Relaxed crystal structures

Fe3Co (P42/mmc), relaxed in r2SCAN:
{"group": "P4_2/mmc", "cell": {"a": 5.686, "c": 5.685}, "sites": [["Co", "2a", 0, 0, 0], ["Co", "2c", 0, 0.5, 0], ["Fe", "2b", 0.5, 0.5, 0], ["Fe", "2d", 0, 0.5, 0.5], ["Fe", "8n", 0.2475, 0.2475, 0.25]]}
